Relaxed structures: Sn4Ta4TeSe3

Biaxial strain was applied to Sn4Ta4TeSe3 in the (001) plane. Positive strain is tensile. Indices refer to the conventional cell of the ordered crystal (I4mm). The atoms and the rest of the lattice relaxed, so that the only stress is the imposed one.

Sn4Ta4TeSe3 (I4mm), -2% biaxial strain in the (001) plane, relaxed in r2SCAN+D3(BJ):
{"group": "I4mm", "cell": {"a": 5.238, "c": 19.509}, "sites": [["Se", "2a", 0, 0, 0.5833], ["Se", "4b", 0, 0.5, 0.421], ["Sn", "2a", 0, 0, 0.3688], ["Sn", "2a", 0, 0, 0.8677], ["Sn", "4b", 0, 0.5, 0.1342], ["Ta", "2a", 0, 0, 0.2226], ["Ta", "2a", 0, 0, 0.7231], ["Ta", "4b", 0, 0.5, 0.2792], ["Te", "2a", 0, 0, 0.0657]]}

Sn4Ta4TeSe3 (I4mm), -2% biaxial strain in the (001) plane, relaxed in rVV10:
{"group": "I4mm", "cell": {"a": 5.358, "c": 19.764}, "sites": [["Se", "2a", 0, 0, 0.5832], ["Se", "4b", 0, 0.5, 0.4207], ["Sn", "2a", 0, 0, 0.3704], ["Sn", "2a", 0, 0, 0.8685], ["Sn", "4b", 0, 0.5, 0.1335], ["Ta", "2a", 0, 0, 0.2232], ["Ta", "2a", 0, 0, 0.7232], ["Ta", "4b", 0, 0.5, 0.2791], ["Te", "2a", 0, 0, 0.0649]]}

Sn4Ta4TeSe3 (I4mm), -2% biaxial strain in the (001) plane, relaxed in HSE06+D3(BJ):
{"group": "I4mm", "cell": {"a": 5.136, "c": 18.849}, "sites": [["Se", "2a", 0, 0, 0.5739], ["Se", "4b", 0, 0.5, 0.4288], ["Sn", "2a", 0, 0, 0.3695], ["Sn", "2a", 0, 0, 0.8686], ["Sn", "4b", 0, 0.5, 0.1339], ["Ta", "2a", 0, 0, 0.2179], ["Ta", "2a", 0, 0, 0.7189], ["Ta", "4b", 0, 0.5, 0.2838], ["Te", "2a", 0, 0, 0.0582]]}

Sn4Ta4TeSe3 (I4mm), -1% biaxial strain in the (001) plane, relaxed in r2SCAN+D3(BJ):
{"group": "I4mm", "cell": {"a": 5.292, "c": 19.437}, "sites": [["Se", "2a", 0, 0, 0.5841], ["Se", "4b", 0, 0.5, 0.4199], ["Sn", "2a", 0, 0, 0.3699], ["Sn", "2a", 0, 0, 0.8684], ["Sn", "4b", 0, 0.5, 0.1334], ["Ta", "2a", 0, 0, 0.2235], ["Ta", "2a", 0, 0, 0.7235], ["Ta", "4b", 0, 0.5, 0.2786], ["Te", "2a", 0, 0, 0.0668]]}

Sn4Ta4TeSe3 (I4mm), -1% biaxial strain in the (001) plane, relaxed in rVV10:
{"group": "I4mm", "cell": {"a": 5.413, "c": 19.67}, "sites": [["Se", "2a", 0, 0, 0.0834], ["Se", "4b", 0, 0.5, 0.4195], ["Sn", "2a", 0, 0, 0.3694], ["Sn", "2a", 0, 0, 0.8715], ["Sn", "4b", 0, 0.5, 0.133], ["Ta", "2a", 0, 0, 0.2232], ["Ta", "2a", 0, 0, 0.7236], ["Ta", "4b", 0, 0.5, 0.279], ["Te", "2a", 0, 0, 0.566]]}

Sn4Ta4TeSe3 (I4mm), -1% biaxial strain in the (001) plane, relaxed in HSE06+D3(BJ):
{"group": "I4mm", "cell": {"a": 5.188, "c": 18.773}, "sites": [["Se", "2a", 0, 0, 0.5765], ["Se", "4b", 0, 0.5, 0.4269], ["Sn", "2a", 0, 0, 0.3722], ["Sn", "2a", 0, 0, 0.8703], ["Sn", "4b", 0, 0.5, 0.1312], ["Ta", "2a", 0, 0, 0.221], ["Ta", "2a", 0, 0, 0.7209], ["Ta", "4b", 0, 0.5, 0.2811], ["Te", "2a", 0, 0, 0.0606]]}

Sn4Ta4TeSe3 (I4mm), +1% biaxial strain in the (001) plane, relaxed in r2SCAN+D3(BJ):
{"group": "I4mm", "cell": {"a": 5.399, "c": 19.276}, "sites": [["Se", "2a", 0, 0, 0.5844], ["Se", "4b", 0, 0.5, 0.4181], ["Sn", "2a", 0, 0, 0.3718], ["Sn", "2a", 0, 0, 0.8699], ["Sn", "4b", 0, 0.5, 0.1324], ["Ta", "2a", 0, 0, 0.2241], ["Ta", "2a", 0, 0, 0.7233], ["Ta", "4b", 0, 0.5, 0.2786], ["Te", "2a", 0, 0, 0.0684]]}

Sn4Ta4TeSe3 (I4mm), +1% biaxial strain in the (001) plane, relaxed in rVV10:
{"group": "I4mm", "cell": {"a": 5.522, "c": 19.493}, "sites": [["Se", "2a", 0, 0, 0.5838], ["Se", "4b", 0, 0.5, 0.4178], ["Sn", "2a", 0, 0, 0.3736], ["Sn", "2a", 0, 0, 0.8707], ["Sn", "4b", 0, 0.5, 0.1321], ["Ta", "2a", 0, 0, 0.2241], ["Ta", "2a", 0, 0, 0.7229], ["Ta", "4b", 0, 0.5, 0.2789], ["Te", "2a", 0, 0, 0.0673]]}

Sn4Ta4TeSe3 (I4mm), +1% biaxial strain in the (001) plane, relaxed in HSE06+D3(BJ):
{"group": "I4mm", "cell": {"a": 5.293, "c": 18.663}, "sites": [["Se", "2a", 0, 0, 0.5786], ["Se", "4b", 0, 0.5, 0.4245], ["Sn", "2a", 0, 0, 0.3747], ["Sn", "2a", 0, 0, 0.8717], ["Sn", "4b", 0, 0.5, 0.1294], ["Ta", "2a", 0, 0, 0.223], ["Ta", "2a", 0, 0, 0.7219], ["Ta", "4b", 0, 0.5, 0.2797], ["Te", "2a", 0, 0, 0.063]]}

Sn4Ta4TeSe3 (I4mm), +2% biaxial strain in the (001) plane, relaxed in r2SCAN+D3(BJ):
{"group": "I4mm", "cell": {"a": 5.452, "c": 19.203}, "sites": [["Se", "2a", 0, 0, 0.5846], ["Se", "4b", 0, 0.5, 0.4174], ["Sn", "2a", 0, 0, 0.3727], ["Sn", "2a", 0, 0, 0.8704], ["Sn", "4b", 0, 0.5, 0.132], ["Ta", "2a", 0, 0, 0.2243], ["Ta", "2a", 0, 0, 0.7232], ["Ta", "4b", 0, 0.5, 0.2786], ["Te", "2a", 0, 0, 0.0689]]}

Sn4Ta4TeSe3 (I4mm), +2% biaxial strain in the (001) plane, relaxed in rVV10:
{"group": "I4mm", "cell": {"a": 5.577, "c": 19.414}, "sites": [["Se", "2a", 0, 0, 0.0842], ["Se", "4b", 0, 0.5, 0.4171], ["Sn", "2a", 0, 0, 0.3713], ["Sn", "2a", 0, 0, 0.8745], ["Sn", "4b", 0, 0.5, 0.1316], ["Ta", "2a", 0, 0, 0.2228], ["Ta", "2a", 0, 0, 0.7242], ["Ta", "4b", 0, 0.5, 0.2789], ["Te", "2a", 0, 0, 0.5678]]}

Sn4Ta4TeSe3 (I4mm), +2% biaxial strain in the (001) plane, relaxed in HSE06+D3(BJ):
{"group": "I4mm", "cell": {"a": 5.345, "c": 18.597}, "sites": [["Se", "2a", 0, 0, 0.5787], ["Se", "4b", 0, 0.5, 0.4236], ["Sn", "2a", 0, 0, 0.3756], ["Sn", "2a", 0, 0, 0.8724], ["Sn", "4b", 0, 0.5, 0.1289], ["Ta", "2a", 0, 0, 0.2233], ["Ta", "2a", 0, 0, 0.7218], ["Ta", "4b", 0, 0.5, 0.2797], ["Te", "2a", 0, 0, 0.0638]]}

Sn4Ta4TeSe3 (I4mm), +2% biaxial strain in the (001) plane, other dimensions held, relaxed in r2SCAN+D3(BJ):
{"group": "I4mm", "cell": {"a": 5.452, "c": 19.356}, "sites": [["Se", "2a", 0, 0, 0.5859], ["Se", "4b", 0, 0.5, 0.4163], ["Sn", "2a", 0, 0, 0.3717], ["Sn", "2a", 0, 0, 0.8697], ["Sn", "4b", 0, 0.5, 0.1328], ["Ta", "2a", 0, 0, 0.2243], ["Ta", "2a", 0, 0, 0.7235], ["Ta", "4b", 0, 0.5, 0.2784], ["Te", "2a", 0, 0, 0.0699]]}

Sn4Ta4TeSe3 (I4mm), +2% biaxial strain in the (001) plane, other dimensions held, relaxed in rVV10:
{"group": "I4mm", "cell": {"a": 5.577, "c": 19.582}, "sites": [["Se", "2a", 0, 0, 0.0855], ["Se", "4b", 0, 0.5, 0.4159], ["Sn", "2a", 0, 0, 0.3707], ["Sn", "2a", 0, 0, 0.8734], ["Sn", "4b", 0, 0.5, 0.1325], ["Ta", "2a", 0, 0, 0.2231], ["Ta", "2a", 0, 0, 0.7243], ["Ta", "4b", 0, 0.5, 0.2787], ["Te", "2a", 0, 0, 0.5688]]}

Sn4Ta4TeSe3 (I4mm), +2% biaxial strain in the (001) plane, other dimensions held, relaxed in HSE06+D3(BJ):
{"group": "I4mm", "cell": {"a": 5.345, "c": 18.741}, "sites": [["Se", "2a", 0, 0, 0.5799], ["Se", "4b", 0, 0.5, 0.4226], ["Sn", "2a", 0, 0, 0.3747], ["Sn", "2a", 0, 0, 0.8718], ["Sn", "4b", 0, 0.5, 0.1297], ["Ta", "2a", 0, 0, 0.2234], ["Ta", "2a", 0, 0, 0.7222], ["Ta", "4b", 0, 0.5, 0.2794], ["Te", "2a", 0, 0, 0.0646]]}
